Relaxed structures from a DFT study of these cases:
- the reaction IMe → C5H7N2* + H* (by C-H scission; IMe = 1,3-dimethylimidazol-2-ylidene) on bare Ru(0001)
- 1,3-dimethylimidazol-2-ylidene adsorbed on bare Ru(0001)

They can include metastable forms and reference structures, such as a clean host or a free molecule. Learned potentials proposed many of the starting structures, and made any amorphous part.

A slab (C5H8N2Ru64), relaxed in r2SCAN+rVV10 with the first 32 atoms held:
79
Lattice="10.788 0 0 -5.394 9.3427 0 0 0 27.5" pbc="T T F"
Ru 0 1.557 6
Ru 2.697 1.557 6
Ru 5.394 1.557 6
Ru 8.091 1.557 6
Ru -1.348 3.893 6
Ru 1.348 3.893 6
Ru 4.045 3.893 6
Ru 6.743 3.893 6
Ru -2.697 6.228 6
Ru 0 6.228 6
Ru 2.697 6.228 6
Ru 5.394 6.228 6
Ru -4.045 8.564 6
Ru -1.348 8.564 6
Ru 1.348 8.564 6
Ru 4.045 8.564 6
Ru 1.348 0.779 8.126
Ru 4.045 0.779 8.126
Ru 6.743 0.779 8.126
Ru 9.44 0.779 8.126
Ru 0 3.114 8.126
Ru 2.697 3.114 8.126
Ru 5.394 3.114 8.126
Ru 8.091 3.114 8.126
Ru -1.348 5.45 8.126
Ru 1.348 5.45 8.126
Ru 4.045 5.45 8.126
Ru 6.743 5.45 8.126
Ru -2.697 7.786 8.126
Ru 0 7.786 8.126
Ru 2.697 7.786 8.126
Ru 5.394 7.786 8.126
Ru 2.713 1.548 10.222
Ru 5.377 1.548 10.247
Ru -1.349 3.894 10.248
Ru 4.067 3.896 10.228
Ru 2.691 6.231 10.245
Ru -4.038 8.545 10.228
Ru -1.349 8.584 10.247
Ru 4.041 8.569 10.246
Ru -0.024 1.573 10.256
Ru 8.089 1.562 10.267
Ru 1.323 3.906 10.255
Ru 6.747 3.891 10.268
Ru -2.693 6.226 10.268
Ru -0.005 6.228 10.268
Ru 5.383 6.235 10.254
Ru 1.338 8.571 10.251
Ru 1.3 0.726 12.255
Ru 6.728 0.774 12.309
Ru 9.368 0.761 12.3
Ru 5.438 3.117 12.293
Ru 8.108 3.114 12.312
Ru 2.719 3.183 12.253
Ru -1.34 5.435 12.312
Ru 1.328 5.52 12.3
Ru 4.061 5.47 12.283
Ru 6.728 5.458 12.3
Ru -2.678 7.747 12.293
Ru -0.002 7.801 12.309
Ru 2.699 7.784 12.303
Ru 5.385 7.762 12.283
Ru 0.021 3.101 12.466
Ru 3.989 0.811 12.563
C 1.323 2.349 13.954
N 1.462 0.944 14.311
N 2.61 2.933 14.309
C 2.877 0.626 14.465
C 3.593 1.866 14.464
H 10.301 0.692 15.003
H 1.852 4.745 15.003
H 4.439 2.094 15.099
H -2.291 9.123 15.1
H 3.614 4.556 15.159
H -4.835 8.604 15.159
C 0.517 0.348 15.258
C 2.652 4.048 15.257
H 0.771 0.655 16.278
H 2.514 3.674 16.277

A slab (C5H8N2Ru64), relaxed in r2SCAN+rVV10 with the first 32 atoms held:
79
Lattice="10.788 0 0 -5.394 9.3427 0 0 0 27.5" pbc="T T F"
Ru 0 1.557 6
Ru 2.697 1.557 6
Ru 5.394 1.557 6
Ru 8.091 1.557 6
Ru -1.348 3.893 6
Ru 1.348 3.893 6
Ru 4.045 3.893 6
Ru 6.743 3.893 6
Ru -2.697 6.228 6
Ru 0 6.228 6
Ru 2.697 6.228 6
Ru 5.394 6.228 6
Ru -4.045 8.564 6
Ru -1.348 8.564 6
Ru 1.348 8.564 6
Ru 4.045 8.564 6
Ru 1.348 0.779 8.126
Ru 4.045 0.779 8.126
Ru 6.743 0.779 8.126
Ru 9.44 0.779 8.126
Ru 0 3.114 8.126
Ru 2.697 3.114 8.126
Ru 5.394 3.114 8.126
Ru 8.091 3.114 8.126
Ru -1.348 5.45 8.126
Ru 1.348 5.45 8.126
Ru 4.045 5.45 8.126
Ru 6.743 5.45 8.126
Ru -2.697 7.786 8.126
Ru 0 7.786 8.126
Ru 2.697 7.786 8.126
Ru 5.394 7.786 8.126
Ru -1.346 3.892 10.246
Ru 1.349 8.564 10.238
Ru 0.005 1.565 10.254
Ru 2.689 1.562 10.251
Ru 5.398 1.558 10.251
Ru 8.089 1.564 10.254
Ru 1.344 3.885 10.254
Ru 4.043 3.89 10.253
Ru 6.742 3.889 10.258
Ru -2.694 6.231 10.257
Ru -0.006 6.227 10.253
Ru 2.701 6.237 10.257
Ru 5.391 6.23 10.252
Ru -4.044 8.567 10.253
Ru -1.348 8.56 10.251
Ru 4.04 8.557 10.256
Ru 1.382 0.769 12.294
Ru 4.044 0.78 12.299
Ru 6.721 0.772 12.298
Ru 9.424 0.765 12.308
Ru 2.723 3.091 12.296
Ru 5.392 3.113 12.306
Ru 8.063 3.142 12.298
Ru 6.742 5.45 12.302
Ru -1.387 5.461 12.296
Ru 1.355 5.469 12.309
Ru 4.067 5.461 12.297
Ru -2.697 7.788 12.305
Ru -0.004 7.808 12.296
Ru 2.691 7.789 12.294
Ru 5.395 7.761 12.294
Ru 0.005 3.11 12.441
H 8.8 1.145 14.301
H 2.023 5.064 14.303
H 10.377 0.237 14.525
C 0.013 3.106 14.509
H 0.444 5.968 14.522
C 9.659 0.931 14.983
C 1.164 5.276 14.983
N -0.495 2.162 15.37
N 0.53 4.045 15.37
H 9.221 0.448 15.855
H 1.597 5.762 15.856
C -0.296 2.505 16.688
C 0.348 3.692 16.688
H -0.625 1.879 17.497
H 0.688 4.312 17.497

A slab (C5H8N2Ru64), relaxed in r2SCAN+rVV10 with the first 32 atoms held:
79
Lattice="10.788 0 0 -5.394 9.3427 0 0 0 27.5" pbc="T T F"
Ru 0 1.557 6
Ru 2.697 1.557 6
Ru 5.394 1.557 6
Ru 8.091 1.557 6
Ru -1.348 3.893 6
Ru 1.348 3.893 6
Ru 4.045 3.893 6
Ru 6.743 3.893 6
Ru -2.697 6.228 6
Ru 0 6.228 6
Ru 2.697 6.228 6
Ru 5.394 6.228 6
Ru -4.045 8.564 6
Ru -1.348 8.564 6
Ru 1.348 8.564 6
Ru 4.045 8.564 6
Ru 1.348 0.779 8.126
Ru 4.045 0.779 8.126
Ru 6.743 0.779 8.126
Ru 9.44 0.779 8.126
Ru 0 3.114 8.126
Ru 2.697 3.114 8.126
Ru 5.394 3.114 8.126
Ru 8.091 3.114 8.126
Ru -1.348 5.45 8.126
Ru 1.348 5.45 8.126
Ru 4.045 5.45 8.126
Ru 6.743 5.45 8.126
Ru -2.697 7.786 8.126
Ru 0 7.786 8.126
Ru 2.697 7.786 8.126
Ru 5.394 7.786 8.126
Ru -1.346 3.891 10.246
Ru 1.349 8.565 10.238
Ru 0.004 1.564 10.255
Ru 2.689 1.562 10.25
Ru 5.398 1.558 10.251
Ru 8.089 1.563 10.255
Ru 1.345 3.885 10.254
Ru 4.044 3.89 10.253
Ru 6.742 3.889 10.257
Ru -2.694 6.231 10.258
Ru -0.006 6.227 10.256
Ru 2.7 6.237 10.257
Ru 5.391 6.23 10.251
Ru -4.044 8.567 10.253
Ru -1.347 8.561 10.25
Ru 4.04 8.558 10.258
Ru 1.382 0.769 12.294
Ru 4.043 0.78 12.299
Ru 6.72 0.771 12.297
Ru 9.424 0.764 12.309
Ru 2.723 3.089 12.294
Ru 5.393 3.112 12.306
Ru 8.062 3.143 12.297
Ru -1.388 5.461 12.297
Ru 1.352 5.471 12.31
Ru 4.067 5.462 12.295
Ru 6.742 5.45 12.301
Ru -2.696 7.788 12.305
Ru -0.005 7.808 12.297
Ru 2.691 7.79 12.294
Ru 5.395 7.762 12.296
Ru 0.006 3.111 12.442
H 0.653 5.849 14.327
H 10.198 0.34 14.37
H 8.623 1.265 14.435
C 0.017 3.108 14.509
H 2.237 4.939 14.464
C 9.548 1.001 14.98
C 1.295 5.205 14.972
N -0.525 2.185 15.371
N 0.572 4.027 15.367
H 1.542 5.805 15.846
H 9.259 0.43 15.86
C -0.312 2.523 16.688
C 0.379 3.683 16.686
H -0.67 1.914 17.499
H 0.749 4.289 17.494

A slab (C5H8N2Ru64), relaxed in r2SCAN+rVV10 with the first 32 atoms held:
79
Lattice="10.788 0 0 -5.394 9.3427 0 0 0 27.5" pbc="T T F"
Ru 0 1.557 6
Ru 2.697 1.557 6
Ru 5.394 1.557 6
Ru 8.091 1.557 6
Ru -1.348 3.893 6
Ru 1.348 3.893 6
Ru 4.045 3.893 6
Ru 6.743 3.893 6
Ru -2.697 6.228 6
Ru 0 6.228 6
Ru 2.697 6.228 6
Ru 5.394 6.228 6
Ru -4.045 8.564 6
Ru -1.348 8.564 6
Ru 1.348 8.564 6
Ru 4.045 8.564 6
Ru 1.348 0.779 8.126
Ru 4.045 0.779 8.126
Ru 6.743 0.779 8.126
Ru 9.44 0.779 8.126
Ru 0 3.114 8.126
Ru 2.697 3.114 8.126
Ru 5.394 3.114 8.126
Ru 8.091 3.114 8.126
Ru -1.348 5.45 8.126
Ru 1.348 5.45 8.126
Ru 4.045 5.45 8.126
Ru 6.743 5.45 8.126
Ru -2.697 7.786 8.126
Ru 0 7.786 8.126
Ru 2.697 7.786 8.126
Ru 5.394 7.786 8.126
Ru 2.697 1.557 10.244
Ru -1.359 3.899 10.229
Ru 4.057 3.893 10.248
Ru 2.696 6.229 10.246
Ru -4.04 8.554 10.248
Ru 1.348 8.565 10.248
Ru 4.045 8.565 10.246
Ru -0.004 1.569 10.256
Ru 5.386 1.557 10.256
Ru 8.094 1.561 10.257
Ru 1.336 3.89 10.256
Ru 6.741 3.885 10.258
Ru -2.691 6.233 10.258
Ru -0.002 6.225 10.257
Ru 5.386 6.233 10.259
Ru -1.352 8.572 10.257
Ru 1.327 0.729 12.333
Ru 4.071 0.763 12.315
Ru 6.737 0.777 12.303
Ru 9.389 0.762 12.292
Ru 5.426 3.119 12.299
Ru 8.097 3.11 12.302
Ru 2.729 3.158 12.332
Ru -1.343 5.446 12.302
Ru 1.338 5.501 12.292
Ru 4.066 5.466 12.29
Ru 6.736 5.454 12.301
Ru -2.685 7.756 12.299
Ru -0.001 7.792 12.303
Ru 2.698 7.785 12.298
Ru 5.391 7.759 12.291
Ru -0.012 3.121 12.415
C 1.128 2.463 13.961
N 1.185 1.107 14.479
N 2.33 3.093 14.478
H 9.896 0.885 14.683
H 1.481 5.001 14.681
C 2.436 0.936 15.128
C 3.105 2.096 15.127
C 0.019 0.569 15.201
C 2.212 4.372 15.199
H 3.182 4.87 15.198
H 5.468 8.822 15.201
H 4.086 2.334 15.507
H -2.672 9.311 15.508
H 0.006 0.963 16.222
H 1.865 4.187 16.221

A slab (C5H8N2Ru64), relaxed in r2SCAN+rVV10 with the first 32 atoms held:
79
Lattice="10.788 0 0 -5.394 9.3427 0 0 0 27.5" pbc="T T F"
Ru 0 1.557 6
Ru 2.697 1.557 6
Ru 5.394 1.557 6
Ru 8.091 1.557 6
Ru -1.348 3.893 6
Ru 1.348 3.893 6
Ru 4.045 3.893 6
Ru 6.743 3.893 6
Ru -2.697 6.228 6
Ru 0 6.228 6
Ru 2.697 6.228 6
Ru 5.394 6.228 6
Ru -4.045 8.564 6
Ru -1.348 8.564 6
Ru 1.348 8.564 6
Ru 4.045 8.564 6
Ru 1.348 0.779 8.126
Ru 4.045 0.779 8.126
Ru 6.743 0.779 8.126
Ru 9.44 0.779 8.126
Ru 0 3.114 8.126
Ru 2.697 3.114 8.126
Ru 5.394 3.114 8.126
Ru 8.091 3.114 8.126
Ru -1.348 5.45 8.126
Ru 1.348 5.45 8.126
Ru 4.045 5.45 8.126
Ru 6.743 5.45 8.126
Ru -2.697 7.786 8.126
Ru 0 7.786 8.126
Ru 2.697 7.786 8.126
Ru 5.394 7.786 8.126
Ru 5.386 1.558 10.25
Ru 1.341 3.89 10.245
Ru -1.353 8.564 10.238
Ru -0.008 1.565 10.255
Ru 2.695 1.563 10.255
Ru 8.095 1.561 10.25
Ru -1.35 3.886 10.254
Ru 4.042 3.89 10.257
Ru 6.739 3.889 10.253
Ru -2.704 6.236 10.258
Ru 0.003 6.227 10.255
Ru 2.691 6.231 10.257
Ru 5.392 6.23 10.251
Ru -4.045 8.557 10.258
Ru 1.343 8.561 10.25
Ru 4.039 8.566 10.253
Ru 1.355 0.765 12.311
Ru 4.061 0.77 12.297
Ru 6.738 0.781 12.298
Ru 9.398 0.767 12.295
Ru 2.718 3.143 12.296
Ru 5.388 3.113 12.305
Ru 8.059 3.089 12.293
Ru -1.358 5.471 12.31
Ru 1.38 5.458 12.297
Ru 4.04 5.45 12.301
Ru 6.714 5.461 12.295
Ru -2.697 7.79 12.294
Ru -0.004 7.808 12.298
Ru 2.69 7.788 12.305
Ru 5.386 7.761 12.296
Ru -0.013 3.113 12.442
H 0.607 0.354 14.33
H -0.693 5.818 14.294
H 2.183 1.275 14.459
C -0.028 3.103 14.507
H -2.282 4.928 14.519
C 1.244 1.003 14.971
C -1.318 5.192 14.978
N 0.516 2.178 15.366
N -0.586 4.018 15.368
H 1.501 0.409 15.846
H -1.511 5.818 15.848
C 0.3 2.51 16.684
C -0.394 3.668 16.686
H 0.659 1.899 17.493
H -0.766 4.269 17.496

A slab (C5H8N2Ru64), relaxed in r2SCAN+rVV10 with the first 32 atoms held:
79
Lattice="10.788 0 0 -5.394 9.3427 0 0 0 27.5" pbc="T T F"
Ru 0 1.557 6
Ru 2.697 1.557 6
Ru 5.394 1.557 6
Ru 8.091 1.557 6
Ru -1.348 3.893 6
Ru 1.348 3.893 6
Ru 4.045 3.893 6
Ru 6.743 3.893 6
Ru -2.697 6.228 6
Ru 0 6.228 6
Ru 2.697 6.228 6
Ru 5.394 6.228 6
Ru -4.045 8.564 6
Ru -1.348 8.564 6
Ru 1.348 8.564 6
Ru 4.045 8.564 6
Ru 1.348 0.779 8.126
Ru 4.045 0.779 8.126
Ru 6.743 0.779 8.126
Ru 9.44 0.779 8.126
Ru 0 3.114 8.126
Ru 2.697 3.114 8.126
Ru 5.394 3.114 8.126
Ru 8.091 3.114 8.126
Ru -1.348 5.45 8.126
Ru 1.348 5.45 8.126
Ru 4.045 5.45 8.126
Ru 6.743 5.45 8.126
Ru -2.697 7.786 8.126
Ru 0 7.786 8.126
Ru 2.697 7.786 8.126
Ru 5.394 7.786 8.126
Ru 5.399 1.548 10.249
Ru 0 1.558 10.249
Ru 2.696 1.557 10.246
Ru 6.743 3.893 10.245
Ru -2.686 6.229 10.249
Ru 2.686 6.235 10.228
Ru -4.046 8.564 10.246
Ru 8.088 1.565 10.256
Ru -1.356 3.892 10.256
Ru 1.351 3.897 10.257
Ru 4.042 3.904 10.255
Ru -0.001 6.221 10.259
Ru 5.383 6.226 10.256
Ru -1.356 8.569 10.259
Ru 1.355 8.569 10.258
Ru 4.044 8.56 10.257
Ru 1.349 0.777 12.298
Ru 4.043 0.753 12.291
Ru 6.754 0.751 12.3
Ru 9.439 0.786 12.303
Ru -0.006 3.111 12.303
Ru 2.648 3.099 12.291
Ru 5.371 3.066 12.335
Ru 8.118 3.099 12.314
Ru 1.355 5.448 12.302
Ru -1.318 5.454 12.3
Ru 6.775 5.492 12.335
Ru -2.677 7.801 12.291
Ru -0.006 7.79 12.302
Ru 2.702 7.782 12.301
Ru 5.384 7.836 12.291
Ru 4.033 5.458 12.413
C 5.168 4.8 13.961
N 5.217 3.446 14.483
N 6.368 5.428 14.483
H 3.137 3.226 14.666
H 5.529 7.343 14.675
C 6.461 3.274 15.145
C 7.134 4.432 15.143
H 4.099 1.823 15.2
C 4.044 2.912 15.194
C 6.248 6.708 15.203
H -3.566 7.199 15.215
H 6.741 2.306 15.529
H -2.674 4.666 15.528
H 4.019 3.311 16.213
H 5.885 6.525 16.219

A slab (C5H8N2Ru64), relaxed in r2SCAN+rVV10 with the first 32 atoms held:
79
Lattice="10.788 0 0 -5.394 9.3427 0 0 0 27.5" pbc="T T F"
Ru 0 1.557 6
Ru 2.697 1.557 6
Ru 5.394 1.557 6
Ru 8.091 1.557 6
Ru -1.348 3.893 6
Ru 1.348 3.893 6
Ru 4.045 3.893 6
Ru 6.743 3.893 6
Ru -2.697 6.228 6
Ru 0 6.228 6
Ru 2.697 6.228 6
Ru 5.394 6.228 6
Ru -4.045 8.564 6
Ru -1.348 8.564 6
Ru 1.348 8.564 6
Ru 4.045 8.564 6
Ru 1.348 0.779 8.126
Ru 4.045 0.779 8.126
Ru 6.743 0.779 8.126
Ru 9.44 0.779 8.126
Ru 0 3.114 8.126
Ru 2.697 3.114 8.126
Ru 5.394 3.114 8.126
Ru 8.091 3.114 8.126
Ru -1.348 5.45 8.126
Ru 1.348 5.45 8.126
Ru 4.045 5.45 8.126
Ru 6.743 5.45 8.126
Ru -2.697 7.786 8.126
Ru 0 7.786 8.126
Ru 2.697 7.786 8.126
Ru 5.394 7.786 8.126
Ru 2.696 1.552 10.243
Ru -1.346 3.891 10.241
Ru 1.346 3.893 10.246
Ru -2.699 6.232 10.249
Ru -0.007 6.234 10.236
Ru 5.396 6.232 10.248
Ru -4.053 8.565 10.246
Ru -1.353 8.566 10.246
Ru -0.003 1.559 10.26
Ru 5.388 1.56 10.257
Ru 8.085 1.557 10.258
Ru 4.041 3.891 10.258
Ru 6.737 3.894 10.251
Ru 2.691 6.227 10.261
Ru 1.348 8.567 10.259
Ru 4.041 8.561 10.252
Ru 1.329 0.796 12.3
Ru 4.068 0.795 12.293
Ru 6.73 0.777 12.306
Ru 9.428 0.784 12.298
Ru -0.004 3.09 12.291
Ru 2.69 3.104 12.323
Ru 5.397 3.11 12.305
Ru 8.087 3.092 12.29
Ru -1.354 5.438 12.325
Ru 6.707 5.439 12.29
Ru 1.345 5.463 12.312
Ru 4.058 5.458 12.326
Ru 0.019 7.809 12.293
Ru 2.694 7.795 12.304
Ru 5.363 7.779 12.292
Ru -2.703 7.781 12.386
H 2.693 4.669 13.387
C -1.448 5.364 14.446
C -2.554 7.614 14.425
H 0.955 0.296 14.554
H -2.076 4.521 14.761
H -0.444 5.191 14.848
H 2.498 1.15 14.89
N -1.978 6.567 15.08
C 1.799 0.394 15.26
N -2.949 8.458 15.43
H 1.387 0.716 16.216
C -2.005 6.756 16.442
C -2.614 7.944 16.664
H -1.6 6.029 17.123
H -2.837 8.467 17.577
